Relaxed surfaces of CaO (Fm-3m)

Miller indices refer to the conventional cell with roughly a = 4.8 Å. A slab's termination, or an adsorbate's site, needn't be the most stable one. Unless it was free, the lattice is the bulk crystal's, which may come from another functional.

A (100) slab (7 Ca and 7 O atoms), relaxed in r2SCAN+rVV10:
14
Lattice="3.3777 0 0 0 3.3777 0 0 0 29.3505" pbc="T T F"
Ca 0 0 7.528
O 1.689 1.689 7.552
O 0 0 9.879
Ca 1.689 1.689 9.89
Ca 0 0 12.282
O 1.689 1.689 12.285
O 0 0 14.675
Ca 1.689 1.689 14.675
Ca 0 0 17.068
O 1.689 1.689 17.065
O 0 0 19.471
Ca 1.689 1.689 19.461
Ca 0 0 21.823
O 1.689 1.689 21.799

A (100) slab (10 Ca and 10 O atoms), relaxed in r2SCAN+rVV10 with the first 4 atoms held:
20
Lattice="3.3777 0 0 0 3.3777 0 0 0 36.5157" pbc="T T F"
Ca 0 0 17.064
O 1.689 1.689 17.064
O 0 0 19.452
Ca 1.689 1.689 19.452
Ca 0 0 7.528
O 1.689 1.689 7.552
O 0 0 9.879
Ca 1.689 1.689 9.89
Ca 0 0 12.282
O 1.689 1.689 12.285
O 0 0 14.675
Ca 1.689 1.689 14.675
Ca 0 0 21.84
O 1.689 1.689 21.84
O 0 0 24.23
Ca 1.689 1.689 24.234
Ca 0 0 26.626
O 1.689 1.689 26.636
O 0 0 28.964
Ca 1.689 1.689 28.988
